Relaxed surfaces of Hf3Sc2N5 (C2/m)

Miller indices refer to the conventional cell with roughly a = 10.6 Å, b = 3.2 Å, c = 7.8 Å, beta = 119.5°. A slab's termination, or an adsorbate's site, needn't be the most stable one. Unless it was free, the lattice is the bulk crystal's, which may come from another functional.

A (31-2) slab (15 Hf, 25 N and 10 Sc atoms), relaxed in r2SCAN:
50
Lattice="7.126 0 0 -0.0005 7.1357 0 0 0 24.0538" pbc="T T F"
N 2.134 0.689 7.495
N 6.388 2.102 7.517
N 3.565 3.566 7.505
N 0.736 5.037 7.498
N 4.985 6.454 7.491
Hf 4.267 1.439 7.62
Sc 1.41 2.858 7.578
Sc 5.709 4.285 7.584
Hf 2.856 5.692 7.637
Hf 0.001 7.125 7.617
N 0.007 0.011 9.722
N 4.283 1.431 9.737
N 2.846 5.71 9.749
Hf 2.145 0.714 9.796
Hf 6.414 2.162 9.792
N 1.418 2.842 9.769
Hf 3.545 3.577 9.784
N 5.687 4.268 9.76
Sc 0.693 4.97 9.796
Sc 5.009 6.406 9.809
N 2.136 0.709 12.027
Sc 4.29 1.426 12.026
N 6.426 2.145 12.018
Hf 1.433 2.844 12.049
N 3.571 3.568 12.032
Hf 5.698 4.277 12.027
N 0.7 4.986 12.022
Hf 2.838 5.709 12.005
N 4.971 6.409 12.036
Sc 7.107 7.127 12.028
Sc 6.388 2.147 14.245
Hf 2.126 0.703 14.258
N 4.264 1.407 14.332
N 1.425 2.844 14.304
Sc 3.578 3.584 14.258
N 5.71 4.285 14.294
Hf 0.726 4.976 14.269
N 2.853 5.712 14.285
Hf 4.983 6.392 14.262
N 7.114 7.123 14.317
Hf 4.27 1.429 16.436
Hf 1.414 2.862 16.417
Hf 0.004 7.115 16.434
Sc 5.688 4.268 16.47
N 0.705 4.987 16.548
Sc 2.86 5.696 16.476
N 5.009 6.451 16.537
N 2.137 0.729 16.559
N 6.412 2.1 16.562
N 3.534 3.516 16.556

A (101) slab (15 Hf, 25 N and 10 Sc atoms), relaxed in r2SCAN:
50
Lattice="3.1895 0 0 0 15.9607 0 0 0 24.0554" pbc="T T F"
N 0 0.041 7.501
N 0 3.14 7.525
N 0 6.418 7.498
N 0 9.569 7.483
N 0 12.716 7.523
Hf 1.595 1.573 7.636
Sc 1.595 4.794 7.559
Hf 1.595 7.976 7.646
Hf 1.595 11.158 7.629
Sc 1.595 14.35 7.59
N 1.595 1.594 9.736
N 1.595 11.176 9.727
Hf 0 3.222 9.8
N 1.595 4.779 9.754
Hf 0 6.345 9.785
N 1.595 7.96 9.767
Sc 0 9.564 9.816
Hf 0 12.782 9.804
N 1.595 14.342 9.768
Sc 0 15.918 9.785
Hf 1.595 1.57 12.027
N 0 3.171 12.024
Sc 1.595 4.783 12.045
N 0 6.387 12.019
Hf 1.595 7.968 12.028
N 0 9.55 12.036
Sc 1.595 11.154 12.01
N 0 12.765 12.031
Hf 1.595 14.366 12.029
N 0 15.949 12.028
Sc 0 6.373 14.239
Sc 0 0.019 14.27
N 1.595 1.594 14.288
Hf 0 3.155 14.251
N 1.595 4.761 14.328
N 1.595 7.976 14.289
Hf 0 9.591 14.271
N 1.595 11.158 14.301
Hf 0 12.714 14.256
N 1.595 14.342 14.32
Hf 1.595 4.778 16.427
Hf 1.595 7.961 16.409
Hf 1.595 14.363 16.42
Sc 1.595 1.586 16.465
N 0 3.221 16.533
Sc 1.595 11.142 16.496
N 0 12.796 16.531
N 0 6.367 16.572
N 0 9.518 16.558
N 0 15.896 16.554

A (201) slab (12 Hf, 20 N and 8 Sc atoms), relaxed in r2SCAN with the first 15 atoms held:
40
Lattice="3.1895 0 0 1.5947 11.3952 0 0 0 27.32" pbc="T T F"
Hf 1.595 0.673 11.596
N 1.595 10.494 11.899
Sc 3.189 8.91 12.206
N 1.595 7.339 12.563
Hf 3.189 5.789 12.856
N 1.595 4.239 13.149
Sc 3.189 2.669 13.507
N 1.595 1.084 13.813
Hf 1.595 10.905 14.117
N 3.189 9.362 14.435
Hf 1.595 7.818 14.752
N 3.189 6.244 15.056
Sc 1.595 4.659 15.363
N 3.189 3.089 15.72
Hf 1.595 1.539 16.013
N 1.595 9.265 7.658
Hf 3.189 8.005 7.894
N 1.595 6.345 8.114
Hf 3.189 4.883 8.578
N 1.595 3.35 8.732
Sc 3.189 1.814 9.099
N 1.595 0.233 9.428
Hf 1.595 10.11 9.53
N 3.189 8.493 9.96
Sc 1.595 6.899 10.384
N 3.189 5.328 10.649
Hf 1.595 3.757 10.992
N 3.189 2.199 11.259
N 1.595 11.39 16.336
Sc 3.19 9.835 16.615
N 1.595 8.243 16.964
Hf 3.189 6.612 17.264
N 1.595 5.088 17.596
Hf 3.19 3.495 17.953
N 1.595 1.976 18.194
Sc 3.19 0.379 18.478
N 3.189 10.225 18.862
Hf 1.595 8.704 19.011
N 3.19 7.194 19.462
Sc 1.595 5.708 19.736
